Relaxed structures from a DFT study of S at the Σ13 (431)[-111] symmetric tilt grain boundary in bcc Mo

They can include metastable forms and reference structures, such as a clean host or a free molecule. Learned potentials proposed many of the starting structures, and made any amorphous part.

A periodic cell (Mo160S), relaxed in r2SCAN with the first 24 atoms held:
161
Lattice="10.9146 0 0 -4.5478 9.2756 0 0 0 25.2111" pbc="T T T"
Mo 1.447 1.663 0.618
Mo 4.175 1.663 0.618
Mo 6.904 1.663 0.618
Mo 9.633 1.663 0.618
Mo -2.049 4.208 0.898
Mo 0.68 4.208 0.898
Mo 3.409 4.208 0.898
Mo 6.138 4.208 0.898
Mo -2.865 6.838 1.715
Mo -0.137 6.838 1.715
Mo 2.592 6.838 1.715
Mo 5.321 6.838 1.715
Mo -0.591 2.2 23.496
Mo 2.138 2.2 23.496
Mo 4.866 2.2 23.496
Mo 7.595 2.2 23.496
Mo -4.323 8.845 24.313
Mo -1.594 8.845 24.313
Mo 1.135 8.845 24.313
Mo 3.864 8.845 24.313
Mo -0.827 6.301 24.593
Mo 1.902 6.301 24.593
Mo 4.63 6.301 24.593
Mo 7.359 6.301 24.593
Mo -3.895 9.234 2.316
Mo -1.167 9.234 2.318
Mo 1.563 9.234 2.316
Mo 4.291 9.234 2.319
Mo -0.274 2.504 2.932
Mo 2.454 2.503 2.933
Mo 5.184 2.504 2.933
Mo 7.913 2.503 2.932
Mo -1.134 4.959 3.445
Mo 1.596 4.959 3.443
Mo 4.323 4.958 3.444
Mo 7.053 4.959 3.443
Mo -2.061 7.458 4.149
Mo 0.67 7.454 4.142
Mo 3.395 7.457 4.146
Mo 6.127 7.455 4.145
Mo 1.567 0.683 4.754
Mo 4.298 0.682 4.752
Mo 7.027 0.682 4.755
Mo 9.755 0.682 4.753
Mo 0.641 3.184 5.36
Mo 3.371 3.184 5.357
Mo 6.1 3.183 5.357
Mo 8.828 3.184 5.358
Mo -0.237 5.662 5.951
Mo 2.489 5.662 5.955
Mo 5.216 5.663 5.953
Mo 7.944 5.659 5.955
Mo -3.906 8.167 6.611
Mo -1.171 8.162 6.598
Mo 1.559 8.164 6.606
Mo 4.29 8.164 6.604
Mo -0.244 1.384 7.201
Mo 2.485 1.378 7.193
Mo 5.221 1.378 7.197
Mo 7.952 1.379 7.197
Mo -1.172 3.88 7.815
Mo 1.559 3.88 7.812
Mo 4.287 3.879 7.81
Mo 7.016 3.884 7.813
Mo -2.082 6.36 8.422
Mo 0.653 6.366 8.431
Mo 3.383 6.368 8.433
Mo 6.098 6.367 8.429
Mo -3.03 8.852 9.066
Mo -0.283 8.853 9.069
Mo 2.486 8.857 9.066
Mo 5.176 8.874 9.116
Mo 0.664 2.07 9.625
Mo 3.393 2.068 9.605
Mo 6.143 2.08 9.61
Mo 8.858 2.067 9.637
Mo -0.236 4.591 10.279
Mo 2.494 4.588 10.294
Mo 5.205 4.604 10.289
Mo 7.933 4.598 10.282
Mo -1.265 6.979 10.87
Mo 1.481 6.982 10.885
Mo 4.191 7.014 10.889
Mo 6.913 6.996 10.88
Mo 5.306 0.268 11.39
Mo 2.344 0.267 11.499
Mo 7.923 0.358 11.639
Mo 10.623 0.362 11.638
Mo -1.033 2.913 11.99
Mo 1.676 2.913 12.005
Mo 4.423 2.856 11.967
Mo 7.149 2.894 11.996
S 3.868 0.783 13.18
Mo -3.308 7.594 13.219
Mo -0.544 7.621 13.205
Mo 2.206 7.64 13.224
Mo 4.921 7.625 13.216
Mo -2.493 5.093 13.471
Mo 0.227 5.117 13.465
Mo 2.961 5.11 13.473
Mo 5.679 5.081 13.46
Mo 9.216 2.476 14.346
Mo 0.988 2.521 14.361
Mo 6.516 2.51 14.386
Mo 3.75 2.674 14.503
Mo 2.084 0.104 14.924
Mo 10.27 0.063 14.944
Mo 7.553 0.066 14.965
Mo 4.906 0.028 15.143
Mo 6.65 6.802 15.547
Mo -1.553 6.791 15.552
Mo 1.179 6.777 15.552
Mo 3.908 6.798 15.559
Mo -0.709 4.341 16.077
Mo 7.488 4.34 16.065
Mo 2.006 4.369 16.107
Mo 4.776 4.389 16.127
Mo 0.233 1.831 16.79
Mo 2.946 1.837 16.841
Mo 8.425 1.828 16.798
Mo 5.701 1.859 16.832
Mo -3.395 8.605 17.381
Mo -0.671 8.595 17.413
Mo 2.088 8.589 17.435
Mo 4.797 8.6 17.396
Mo -2.477 6.101 17.998
Mo 0.245 6.103 18.002
Mo 2.976 6.103 18.005
Mo 5.715 6.104 18
Mo -1.599 3.61 18.587
Mo 1.12 3.612 18.597
Mo 3.854 3.617 18.61
Mo 6.596 3.614 18.606
Mo 2.06 1.088 19.268
Mo 4.795 1.09 19.271
Mo 7.527 1.09 19.269
Mo 10.251 1.089 19.258
Mo 6.582 7.877 19.848
Mo -1.609 7.872 19.855
Mo 1.124 7.874 19.856
Mo 3.86 7.875 19.859
Mo -0.686 5.37 20.454
Mo 2.042 5.371 20.455
Mo 4.774 5.373 20.454
Mo 7.503 5.369 20.45
Mo 0.227 2.862 21.064
Mo 2.956 2.863 21.069
Mo 5.687 2.864 21.07
Mo 8.418 2.862 21.069
Mo 1.157 0.353 21.764
Mo 3.888 0.351 21.769
Mo 6.616 0.351 21.767
Mo 9.346 0.35 21.765
Mo -2.534 7.169 22.277
Mo 0.194 7.167 22.282
Mo 2.923 7.167 22.279
Mo 5.654 7.166 22.279
Mo -1.617 4.612 22.89
Mo 1.112 4.611 22.892
Mo 3.84 4.612 22.894
Mo 6.571 4.612 22.891

A periodic cell (Mo159S), relaxed in r2SCAN with the first 24 atoms held:
160
Lattice="10.9146 0 0 -4.5478 9.2756 0 0 0 25.2111" pbc="T T T"
Mo 1.447 1.663 0.618
Mo 4.175 1.663 0.618
Mo 6.904 1.663 0.618
Mo 9.633 1.663 0.618
Mo -2.049 4.208 0.898
Mo 0.68 4.208 0.898
Mo 3.409 4.208 0.898
Mo 6.138 4.208 0.898
Mo -2.865 6.838 1.715
Mo -0.137 6.838 1.715
Mo 2.592 6.838 1.715
Mo 5.321 6.838 1.715
Mo -0.591 2.2 23.496
Mo 2.138 2.2 23.496
Mo 4.866 2.2 23.496
Mo 7.595 2.2 23.496
Mo -4.323 8.845 24.313
Mo -1.594 8.845 24.313
Mo 1.135 8.845 24.313
Mo 3.864 8.845 24.313
Mo -0.827 6.301 24.593
Mo 1.902 6.301 24.593
Mo 4.63 6.301 24.593
Mo 7.359 6.301 24.593
Mo -3.881 9.249 2.336
Mo -1.154 9.25 2.337
Mo 1.574 9.25 2.337
Mo 4.304 9.251 2.336
Mo -0.248 2.529 2.948
Mo 2.48 2.528 2.949
Mo 5.209 2.53 2.949
Mo 7.937 2.529 2.948
Mo -1.101 4.987 3.461
Mo 1.628 4.991 3.467
Mo 4.356 4.989 3.466
Mo 7.085 4.99 3.462
Mo -2.031 7.497 4.169
Mo 0.694 7.498 4.165
Mo 3.425 7.498 4.164
Mo 6.154 7.496 4.166
Mo 1.614 0.728 4.789
Mo 4.341 0.728 4.789
Mo 7.068 0.731 4.788
Mo 9.797 0.733 4.787
Mo 0.695 3.231 5.394
Mo 3.422 3.229 5.394
Mo 6.151 3.231 5.393
Mo 8.879 3.238 5.387
Mo -0.183 5.723 5.971
Mo 2.541 5.722 5.97
Mo 5.274 5.723 5.976
Mo 8.006 5.724 5.976
Mo 4.347 8.253 6.641
Mo -3.843 8.247 6.652
Mo -1.108 8.242 6.654
Mo 1.618 8.246 6.651
Mo 2.567 1.447 7.263
Mo -0.169 1.461 7.252
Mo 5.292 1.452 7.264
Mo 8.019 1.463 7.253
Mo 4.376 3.945 7.849
Mo 7.098 3.958 7.846
Mo -1.074 3.972 7.854
Mo 1.648 3.962 7.858
Mo -1.995 6.477 8.45
Mo 3.497 6.456 8.392
Mo 6.198 6.473 8.441
Mo 0.738 6.48 8.455
Mo -2.931 8.986 9.179
Mo -0.215 8.986 9.204
Mo 2.525 8.969 9.217
Mo 5.258 8.99 9.181
Mo 6.237 2.143 9.711
Mo 0.774 2.164 9.695
Mo 3.494 2.151 9.702
Mo 8.96 2.171 9.692
Mo -0.159 4.729 10.308
Mo 5.307 4.723 10.27
Mo 8.044 4.728 10.269
Mo 2.59 4.76 10.294
S 1.729 7.117 10.601
Mo 4.226 7.136 10.816
Mo -1.188 7.13 10.87
Mo 6.996 7.127 10.869
Mo -0.117 0.496 11.802
Mo 2.591 0.485 11.832
Mo 5.368 0.547 11.934
Mo 8.103 0.597 11.958
Mo -0.956 3.042 11.995
Mo 1.772 3.038 12.002
Mo 4.492 3.022 12.002
Mo 7.219 3.073 11.994
Mo 2.034 7.37 12.98
Mo -3.357 7.538 13.222
Mo 4.818 7.522 13.17
Mo -0.695 7.499 13.264
Mo 0.119 4.958 13.612
Mo 2.876 4.96 13.605
Mo 5.61 5.003 13.575
Mo 8.331 5 13.571
Mo 0.999 2.376 14.308
Mo 3.737 2.378 14.318
Mo 6.457 2.377 14.291
Mo 9.177 2.367 14.301
Mo 2.846 9.196 14.779
Mo 0.168 9.23 14.87
Mo 5.601 9.246 14.875
Mo -2.572 9.258 14.915
Mo 1.102 6.711 15.515
Mo 3.796 6.722 15.504
Mo 6.543 6.717 15.549
Mo -1.643 6.713 15.567
Mo -0.757 4.24 16.078
Mo 1.972 4.239 16.089
Mo 4.708 4.242 16.078
Mo 7.43 4.241 16.073
Mo 5.635 1.728 16.737
Mo 8.344 1.735 16.737
Mo 0.159 1.737 16.754
Mo 2.899 1.737 16.751
Mo 1.987 8.52 17.336
Mo 4.7 8.53 17.339
Mo -3.479 8.529 17.367
Mo -0.738 8.521 17.366
Mo -2.543 6.019 17.984
Mo 0.189 6.021 17.979
Mo 2.914 6.026 17.968
Mo 5.638 6.027 17.969
Mo -1.653 3.531 18.574
Mo 1.078 3.533 18.575
Mo 3.81 3.532 18.573
Mo 6.535 3.531 18.571
Mo 2.015 1.03 19.236
Mo 4.746 1.029 19.232
Mo 7.471 1.027 19.229
Mo 10.196 1.028 19.232
Mo -1.65 7.826 19.826
Mo 1.082 7.826 19.821
Mo 3.805 7.826 19.82
Mo 6.53 7.826 19.822
Mo -0.722 5.324 20.435
Mo 2.008 5.326 20.431
Mo 4.733 5.324 20.429
Mo 7.461 5.327 20.43
Mo 0.201 2.823 21.047
Mo 2.931 2.823 21.048
Mo 5.659 2.823 21.047
Mo 8.387 2.823 21.045
Mo 1.131 0.324 21.753
Mo 3.863 0.323 21.754
Mo 6.59 0.324 21.75
Mo 9.317 0.324 21.753
Mo -2.558 7.144 22.263
Mo 0.173 7.144 22.263
Mo 2.901 7.143 22.26
Mo 5.629 7.145 22.262
Mo -1.63 4.601 22.877
Mo 1.1 4.6 22.88
Mo 3.828 4.601 22.878
Mo 6.556 4.6 22.877

A periodic cell (Mo159S), relaxed in r2SCAN with the first 24 atoms held:
160
Lattice="10.9146 0 0 -4.5478 9.2756 0 0 0 25.2111" pbc="T T T"
Mo 1.447 1.663 0.618
Mo 4.175 1.663 0.618
Mo 6.904 1.663 0.618
Mo 9.633 1.663 0.618
Mo -2.049 4.208 0.898
Mo 0.68 4.208 0.898
Mo 3.409 4.208 0.898
Mo 6.138 4.208 0.898
Mo -2.865 6.838 1.715
Mo -0.137 6.838 1.715
Mo 2.592 6.838 1.715
Mo 5.321 6.838 1.715
Mo -0.591 2.2 23.496
Mo 2.138 2.2 23.496
Mo 4.866 2.2 23.496
Mo 7.595 2.2 23.496
Mo -4.323 8.845 24.313
Mo -1.594 8.845 24.313
Mo 1.135 8.845 24.313
Mo 3.864 8.845 24.313
Mo -0.827 6.301 24.593
Mo 1.902 6.301 24.593
Mo 4.63 6.301 24.593
Mo 7.359 6.301 24.593
Mo -3.899 9.242 2.333
Mo -1.172 9.242 2.335
Mo 1.555 9.242 2.337
Mo 4.285 9.243 2.338
Mo -0.277 2.513 2.95
Mo 2.452 2.514 2.949
Mo 7.908 2.515 2.948
Mo 5.18 2.515 2.95
Mo -1.134 4.97 3.46
Mo 1.594 4.971 3.464
Mo 4.322 4.972 3.461
Mo 7.051 4.972 3.46
Mo -2.067 7.474 4.167
Mo 0.661 7.474 4.168
Mo 3.389 7.471 4.168
Mo 6.119 7.474 4.166
Mo 1.563 0.703 4.785
Mo 4.29 0.703 4.787
Mo 7.018 0.702 4.785
Mo 9.749 0.7 4.78
Mo 0.64 3.205 5.389
Mo 3.364 3.204 5.392
Mo 6.089 3.203 5.39
Mo 8.823 3.203 5.387
Mo -0.243 5.688 5.982
Mo 2.483 5.688 5.984
Mo 5.21 5.687 5.983
Mo 7.941 5.687 5.98
Mo -3.91 8.196 6.646
Mo -1.18 8.195 6.649
Mo 4.276 8.197 6.643
Mo 1.546 8.194 6.651
Mo -0.248 1.405 7.233
Mo 2.477 1.412 7.249
Mo 7.936 1.407 7.239
Mo 5.205 1.413 7.253
Mo -1.17 3.905 7.841
Mo 7.007 3.914 7.846
Mo 1.556 3.912 7.869
Mo 4.276 3.92 7.859
Mo -2.084 6.406 8.463
Mo 0.654 6.41 8.472
Mo 3.368 6.41 8.466
Mo 6.093 6.409 8.463
Mo -3.017 8.913 9.157
Mo -0.279 8.908 9.159
Mo 2.448 8.912 9.158
Mo 5.175 8.915 9.154
Mo 0.681 2.097 9.694
Mo 3.413 2.095 9.678
Mo 6.129 2.104 9.678
Mo 8.853 2.102 9.665
Mo 5.192 4.642 10.311
Mo -0.303 4.679 10.294
Mo 7.925 4.658 10.294
Mo 2.429 4.588 10.401
Mo 1.466 7.034 10.927
Mo 4.181 7.03 10.91
Mo -1.267 7.071 10.899
Mo 6.922 7.05 10.904
Mo 10.572 0.338 11.697
Mo 2.435 0.432 11.727
Mo 5.183 0.41 11.684
Mo 7.893 0.392 11.692
S 1.719 2.784 11.833
Mo -1.01 2.946 11.956
Mo 7.157 2.947 11.99
Mo 4.391 2.953 12.011
Mo -3.255 7.631 13.225
Mo -0.532 7.646 13.218
Mo 4.939 7.637 13.229
Mo 2.208 7.663 13.227
Mo 0.277 5.13 13.375
Mo 3.009 5.139 13.406
Mo -2.475 5.087 13.455
Mo 5.729 5.084 13.474
Mo 1.121 2.488 14.11
Mo 6.529 2.45 14.325
Mo 9.278 2.46 14.302
Mo 3.842 2.464 14.361
Mo 4.83 0.04 14.943
Mo 2.094 0.08 14.908
Mo 7.567 0.055 14.945
Mo 10.298 0.063 14.929
Mo -1.524 6.753 15.522
Mo 1.195 6.761 15.524
Mo 3.924 6.762 15.528
Mo 6.663 6.778 15.537
Mo -0.656 4.287 16.007
Mo 2.04 4.301 15.995
Mo 7.516 4.311 16.046
Mo 4.788 4.319 16.054
Mo 0.262 1.81 16.742
Mo 2.967 1.814 16.744
Mo 5.715 1.807 16.762
Mo 8.446 1.812 16.751
Mo -3.378 8.58 17.367
Mo -0.656 8.577 17.364
Mo 2.082 8.573 17.373
Mo 4.809 8.583 17.37
Mo -2.452 6.067 17.959
Mo 0.269 6.066 17.958
Mo 2.993 6.069 17.962
Mo 5.724 6.075 17.967
Mo 1.144 3.584 18.549
Mo -1.581 3.584 18.558
Mo 3.869 3.586 18.558
Mo 6.603 3.586 18.563
Mo 2.076 1.071 19.231
Mo 4.803 1.071 19.23
Mo 7.535 1.071 19.236
Mo 10.263 1.073 19.229
Mo -1.592 7.856 19.821
Mo 1.134 7.856 19.821
Mo 3.865 7.858 19.825
Mo 6.595 7.857 19.82
Mo -0.672 5.351 20.423
Mo 2.054 5.353 20.424
Mo 4.783 5.355 20.426
Mo 7.513 5.354 20.426
Mo 0.237 2.85 21.042
Mo 5.693 2.849 21.044
Mo 8.425 2.85 21.043
Mo 2.965 2.85 21.042
Mo 1.165 0.345 21.745
Mo 3.895 0.343 21.749
Mo 6.622 0.344 21.749
Mo 9.354 0.344 21.749
Mo -2.528 7.16 22.261
Mo 0.2 7.16 22.262
Mo 2.929 7.161 22.262
Mo 5.658 7.16 22.263
Mo -1.611 4.609 22.875
Mo 1.117 4.608 22.875
Mo 3.845 4.609 22.876
Mo 6.576 4.608 22.876

A periodic cell (Mo160S), relaxed in r2SCAN with the first 24 atoms held:
161
Lattice="10.9146 0 0 -4.5478 9.2756 0 0 0 25.2111" pbc="T T T"
Mo 1.447 1.663 0.618
Mo 4.175 1.663 0.618
Mo 6.904 1.663 0.618
Mo 9.633 1.663 0.618
Mo -2.049 4.208 0.898
Mo 0.68 4.208 0.898
Mo 3.409 4.208 0.898
Mo 6.138 4.208 0.898
Mo -2.865 6.838 1.715
Mo -0.137 6.838 1.715
Mo 2.592 6.838 1.715
Mo 5.321 6.838 1.715
Mo -0.591 2.2 23.496
Mo 2.138 2.2 23.496
Mo 4.866 2.2 23.496
Mo 7.595 2.2 23.496
Mo -4.323 8.845 24.313
Mo -1.594 8.845 24.313
Mo 1.135 8.845 24.313
Mo 3.864 8.845 24.313
Mo -0.827 6.301 24.593
Mo 1.902 6.301 24.593
Mo 4.63 6.301 24.593
Mo 7.359 6.301 24.593
Mo -3.883 9.239 2.324
Mo -1.156 9.239 2.325
Mo 1.571 9.24 2.324
Mo 4.302 9.241 2.323
Mo -0.252 2.511 2.936
Mo 2.476 2.51 2.934
Mo 5.204 2.512 2.935
Mo 7.933 2.511 2.933
Mo -1.112 4.971 3.447
Mo 4.349 4.971 3.448
Mo 7.078 4.97 3.446
Mo 1.619 4.972 3.451
Mo 3.422 7.475 4.144
Mo 6.15 7.475 4.145
Mo -2.037 7.472 4.156
Mo 0.686 7.474 4.154
Mo 1.605 0.697 4.776
Mo 4.331 0.698 4.773
Mo 7.056 0.7 4.766
Mo 9.79 0.701 4.765
Mo 0.686 3.194 5.357
Mo 3.42 3.189 5.356
Mo 6.147 3.197 5.358
Mo 8.866 3.205 5.36
Mo 2.539 5.687 5.939
Mo 5.267 5.687 5.949
Mo -0.187 5.698 5.965
Mo 7.985 5.701 5.952
Mo -3.86 8.21 6.638
Mo -1.125 8.209 6.648
Mo 1.606 8.205 6.615
Mo 4.343 8.209 6.605
Mo -0.191 1.398 7.234
Mo 2.548 1.401 7.24
Mo 5.281 1.404 7.241
Mo 8.011 1.419 7.216
Mo -1.133 3.885 7.753
Mo 1.644 3.877 7.763
Mo 4.384 3.881 7.782
Mo 7.079 3.895 7.824
Mo -2.04 6.43 8.411
Mo 0.73 6.419 8.411
Mo 3.458 6.406 8.37
Mo 6.147 6.442 8.422
Mo 2.605 8.926 9.055
Mo -2.965 8.935 9.187
Mo -0.235 8.915 9.154
Mo 5.237 8.939 9.19
Mo 0.771 2.08 9.681
Mo 3.523 2.076 9.712
Mo 6.237 2.106 9.705
Mo 8.943 2.088 9.715
Mo -0.214 4.564 10
Mo 2.669 4.569 10.109
Mo 5.32 4.691 10.229
Mo 8.003 4.709 10.217
Mo 4.013 7.017 10.849
Mo -1.341 7.045 10.869
Mo 6.851 7.116 10.876
S 1.327 8.213 10.905
Mo 1.083 5.966 11.571
Mo 2.626 0.537 11.899
Mo -0.025 0.624 11.963
Mo 1.776 3.12 12.005
Mo 4.495 3.102 12.005
Mo 7.264 3.115 12.001
Mo -0.914 3.2 12
Mo 8.253 0.65 12.088
Mo 5.444 0.711 12.431
Mo -0.708 7.518 13.248
Mo -3.39 7.567 13.208
Mo 2.082 7.612 13.23
Mo 4.797 7.577 13.157
Mo 5.593 5.05 13.582
Mo 8.311 5.038 13.615
Mo 2.912 5.024 13.651
Mo 0.118 4.987 13.788
Mo 1.023 2.428 14.324
Mo 9.203 2.432 14.297
Mo 3.72 2.466 14.341
Mo 6.479 2.487 14.331
Mo 1.971 0.027 14.914
Mo 4.696 0.037 14.935
Mo 7.444 0.035 14.922
Mo 10.154 0.024 14.88
Mo -1.648 6.774 15.589
Mo 1.1 6.78 15.586
Mo 3.82 6.779 15.559
Mo 6.537 6.773 15.562
Mo 1.986 4.289 16.146
Mo 4.71 4.299 16.116
Mo 7.432 4.295 16.103
Mo -0.763 4.273 16.151
Mo 0.161 1.78 16.777
Mo 2.893 1.787 16.784
Mo 5.625 1.794 16.777
Mo 8.353 1.783 16.774
Mo -3.479 8.57 17.381
Mo -0.744 8.567 17.397
Mo 1.986 8.572 17.393
Mo 4.718 8.57 17.384
Mo -2.551 6.064 18.01
Mo 0.184 6.063 18.019
Mo 2.921 6.067 18.006
Mo 5.644 6.065 17.998
Mo -1.649 3.571 18.601
Mo 1.085 3.568 18.609
Mo 3.814 3.569 18.606
Mo 6.538 3.569 18.601
Mo 2.014 1.064 19.257
Mo 4.745 1.064 19.259
Mo 7.474 1.064 19.256
Mo 10.202 1.061 19.253
Mo -1.65 7.859 19.844
Mo 3.813 7.857 19.847
Mo 6.537 7.856 19.847
Mo 1.085 7.857 19.852
Mo -0.72 5.352 20.454
Mo 2.011 5.352 20.454
Mo 4.738 5.351 20.453
Mo 7.464 5.351 20.453
Mo 0.202 2.844 21.065
Mo 2.932 2.844 21.065
Mo 5.66 2.845 21.064
Mo 8.388 2.843 21.064
Mo 1.133 0.337 21.763
Mo 3.861 0.337 21.765
Mo 6.59 0.338 21.763
Mo 9.319 0.339 21.764
Mo -2.557 7.156 22.277
Mo 0.172 7.157 22.275
Mo 2.903 7.156 22.277
Mo 5.631 7.157 22.274
Mo -1.631 4.606 22.892
Mo 1.099 4.607 22.891
Mo 3.827 4.607 22.891
Mo 6.555 4.607 22.891

A periodic cell (Mo160S), relaxed in r2SCAN with the first 24 atoms held:
161
Lattice="10.9146 0 0 -4.5478 9.2756 0 0 0 25.2111" pbc="T T T"
Mo 1.447 1.663 0.618
Mo 4.175 1.663 0.618
Mo 6.904 1.663 0.618
Mo 9.633 1.663 0.618
Mo -2.049 4.208 0.898
Mo 0.68 4.208 0.898
Mo 3.409 4.208 0.898
Mo 6.138 4.208 0.898
Mo -2.865 6.838 1.715
Mo -0.137 6.838 1.715
Mo 2.592 6.838 1.715
Mo 5.321 6.838 1.715
Mo -0.591 2.2 23.496
Mo 2.138 2.2 23.496
Mo 4.866 2.2 23.496
Mo 7.595 2.2 23.496
Mo -4.323 8.845 24.313
Mo -1.594 8.845 24.313
Mo 1.135 8.845 24.313
Mo 3.864 8.845 24.313
Mo -0.827 6.301 24.593
Mo 1.902 6.301 24.593
Mo 4.63 6.301 24.593
Mo 7.359 6.301 24.593
Mo -3.891 9.239 2.32
Mo -1.164 9.239 2.318
Mo 1.563 9.239 2.316
Mo 4.294 9.238 2.317
Mo -0.264 2.51 2.936
Mo 2.462 2.51 2.934
Mo 5.192 2.51 2.934
Mo 7.92 2.512 2.932
Mo -1.126 4.963 3.447
Mo 1.606 4.965 3.445
Mo 4.336 4.965 3.447
Mo 7.064 4.966 3.447
Mo -2.055 7.466 4.145
Mo 0.668 7.463 4.141
Mo 3.409 7.465 4.136
Mo 6.138 7.465 4.143
Mo 1.584 0.695 4.764
Mo 4.303 0.698 4.758
Mo 7.04 0.696 4.752
Mo 9.771 0.697 4.755
Mo 0.657 3.191 5.366
Mo 3.391 3.19 5.366
Mo 6.116 3.194 5.367
Mo 8.841 3.196 5.365
Mo -0.228 5.67 5.949
Mo 2.51 5.668 5.942
Mo 5.243 5.673 5.953
Mo 7.969 5.682 5.959
Mo -3.879 8.195 6.618
Mo -1.157 8.195 6.629
Mo 1.561 8.174 6.55
Mo 4.323 8.182 6.581
Mo -0.215 1.403 7.215
Mo 2.514 1.408 7.223
Mo 5.241 1.396 7.212
Mo 7.979 1.412 7.196
Mo -1.149 3.884 7.824
Mo 1.593 3.889 7.818
Mo 4.327 3.892 7.826
Mo 7.042 3.895 7.833
Mo -2.067 6.393 8.43
Mo 0.659 6.391 8.387
Mo 3.409 6.378 8.397
Mo 6.139 6.407 8.42
Mo 2.502 8.833 8.888
Mo -2.975 8.914 9.124
Mo -0.278 8.886 9.112
Mo 5.243 8.917 9.102
Mo 0.714 2.113 9.661
Mo 3.468 2.079 9.69
Mo 6.148 2.081 9.658
Mo 8.896 2.063 9.685
Mo -0.213 4.634 10.239
Mo 2.522 4.657 10.247
Mo 5.247 4.704 10.26
Mo 7.99 4.653 10.266
Mo 4.194 7.106 10.816
Mo 1.373 6.96 10.854
Mo -1.274 7.057 10.896
Mo 6.933 7.068 10.882
S 2.318 9.218 11.107
Mo -0.072 0.429 11.704
Mo 2.514 0.431 11.708
Mo 1.735 3 11.997
Mo 7.194 3.023 12.003
Mo -0.95 3.059 12.022
Mo 4.431 3.089 12.017
Mo 5.038 0.618 12.274
Mo 8.445 0.68 12.557
Mo -3.306 7.597 13.228
Mo 2.159 7.63 13.191
Mo 4.898 7.567 13.223
Mo -0.622 7.585 13.271
Mo 0.201 5.079 13.537
Mo 2.909 5.098 13.541
Mo 8.365 5.056 13.533
Mo 5.661 5.079 13.562
Mo 1.039 2.465 14.349
Mo 3.764 2.477 14.364
Mo 6.487 2.478 14.358
Mo 9.245 2.518 14.397
Mo 2.036 0.052 14.941
Mo 4.766 0.032 15.002
Mo 7.488 0.039 15.005
Mo 10.249 0.038 14.969
Mo -1.589 6.776 15.585
Mo 1.143 6.774 15.562
Mo 3.862 6.775 15.568
Mo 6.602 6.772 15.574
Mo -0.719 4.324 16.104
Mo 2.001 4.319 16.094
Mo 4.728 4.317 16.096
Mo 7.458 4.318 16.103
Mo 0.212 1.808 16.796
Mo 2.933 1.804 16.795
Mo 5.658 1.808 16.807
Mo 8.394 1.807 16.803
Mo -3.425 8.578 17.404
Mo -0.706 8.573 17.413
Mo 2.028 8.573 17.418
Mo 4.764 8.578 17.402
Mo -2.511 6.073 18.009
Mo 0.221 6.07 18.008
Mo 2.951 6.076 18.004
Mo 5.677 6.079 18.005
Mo -1.621 3.586 18.602
Mo 1.11 3.584 18.598
Mo 3.832 3.587 18.599
Mo 6.561 3.586 18.6
Mo 2.041 1.074 19.264
Mo 4.768 1.076 19.266
Mo 7.501 1.071 19.268
Mo 10.23 1.072 19.263
Mo -1.624 7.862 19.851
Mo 1.107 7.861 19.852
Mo 3.837 7.859 19.857
Mo 6.562 7.86 19.853
Mo -0.701 5.356 20.456
Mo 2.028 5.356 20.456
Mo 4.755 5.355 20.455
Mo 7.484 5.356 20.454
Mo 0.217 2.851 21.066
Mo 2.945 2.851 21.066
Mo 5.672 2.851 21.067
Mo 8.402 2.851 21.067
Mo 1.147 0.342 21.767
Mo 3.876 0.34 21.769
Mo 6.604 0.343 21.767
Mo 9.333 0.343 21.767
Mo -2.545 7.16 22.28
Mo 0.184 7.159 22.28
Mo 2.913 7.159 22.278
Mo 5.643 7.159 22.28
Mo -1.623 4.608 22.892
Mo 1.107 4.608 22.893
Mo 3.835 4.608 22.893
Mo 6.563 4.608 22.894
